Relaxed structures from a DFT study of these cases:
- Ni in place of one Ti atom 1.3 Å below the Al-terminated Al3Ti(110) surface
- Ni in place of one Ti atom 4.0 Å below the Al-terminated Al3Ti(110) surface

They can include metastable forms, forms that only their symmetry keeps from distorting, and reference structures, such as a clean host or a free molecule. Many lattices were held, and may come from another functional. Learned potentials proposed many of the starting structures, and made any amorphous part.

A slab (42 Al, 1 Ni and 11 Ti atoms), relaxed in rev-vdW-DF2 with the first 18 atoms held:
54
Lattice="9.1961 0 0 -4.0263 7.6053 0 0 0 24.3" pbc="T T F"
Al 4.598 0 5.5
Al 6.992 1.268 5.5
Al 0.191 2.535 5.5
Al 2.585 3.803 5.5
Al 4.979 5.07 5.5
Al -1.823 6.338 5.5
Ti 0 0 6.854
Al 2.394 1.268 6.854
Ti 4.789 2.535 6.854
Al -2.013 3.803 6.854
Ti 0.381 5.07 6.854
Al 2.776 6.338 6.854
Al 4.598 0 8.209
Al 6.992 1.268 8.209
Al 0.191 2.535 8.209
Al 2.585 3.803 8.209
Al 4.979 5.07 8.209
Al -1.823 6.338 8.209
Al 0.002 0 9.56
Ti 2.398 1.269 9.631
Al 4.789 2.535 9.577
Ti 7.18 3.801 9.631
Al 0.38 5.069 9.56
Ti 2.775 6.338 9.638
Al 6.996 1.261 10.94
Al 0.19 2.535 10.925
Al 2.581 3.81 10.94
Al 4.975 5.077 10.94
Al -1.823 6.338 10.925
Al 0.576 7.598 10.94
Ti 0.021 0.011 12.252
Al 2.401 1.271 12.314
Ti 4.789 2.535 12.296
Al 7.177 3.8 12.314
Ti 0.361 5.06 12.252
Al 2.777 6.338 12.329
Al 4.591 0.001 13.647
Al 6.997 1.275 13.647
Al 0.191 2.536 13.633
Al 2.582 3.797 13.648
Al 4.988 5.07 13.648
Al -1.821 6.338 13.633
Ni 2.772 6.338 14.764
Ti 2.378 1.259 15.011
Ti -1.995 3.813 15.012
Al 0.452 5.108 15.126
Al 5.1 7.569 15.126
Al 4.789 2.536 15.172
Al 0.192 2.536 16.268
Al -1.821 6.339 16.267
Al 4.601 0.062 16.369
Al 6.942 1.305 16.371
Al 2.637 3.769 16.371
Al 4.982 5.008 16.372

A slab (42 Al, 1 Ni and 11 Ti atoms), relaxed in rev-vdW-DF2 with the first 18 atoms held:
54
Lattice="9.1961 0 0 -4.0263 7.6053 0 0 0 24.3" pbc="T T F"
Al 4.598 0 5.5
Al 6.992 1.268 5.5
Al 0.191 2.535 5.5
Al 2.585 3.803 5.5
Al 4.979 5.07 5.5
Al -1.823 6.338 5.5
Ti 0 0 6.854
Al 2.394 1.268 6.854
Ti 4.789 2.535 6.854
Al -2.013 3.803 6.854
Ti 0.381 5.07 6.854
Al 2.776 6.338 6.854
Al 4.598 0 8.209
Al 6.992 1.268 8.209
Al 0.191 2.535 8.209
Al 2.585 3.803 8.209
Al 4.979 5.07 8.209
Al -1.823 6.338 8.209
Al 0.002 0.001 9.564
Ti 2.381 1.26 9.621
Al 4.787 2.535 9.61
Ti -2 3.809 9.621
Al 0.379 5.069 9.564
Ti 2.775 6.337 9.653
Al 6.998 1.272 10.915
Al 0.191 2.534 10.945
Al 2.58 3.798 10.915
Al 4.986 5.072 10.915
Al -1.822 6.337 10.945
Al 0.566 7.603 10.916
Ni 4.792 2.539 12.139
Ti 0.005 0.002 12.269
Al 2.477 1.309 12.336
Al 7.103 3.76 12.335
Ti 0.378 5.068 12.269
Al 2.776 6.337 12.305
Al 7.005 1.264 13.648
Al 0.191 2.533 13.63
Al 2.57 3.805 13.649
Al 4.984 5.081 13.647
Al -1.824 6.336 13.63
Al 0.566 7.587 13.651
Ti 2.777 6.337 14.975
Ti 2.366 1.251 15.078
Al 4.79 2.534 15.092
Ti -1.982 3.817 15.075
Al 0.397 5.076 15.171
Al 5.158 7.596 15.169
Al 4.599 0.03 16.285
Al 6.97 1.285 16.282
Al 0.193 2.533 16.284
Al 2.611 3.785 16.284
Al 4.983 5.04 16.282
Al -1.819 6.335 16.284
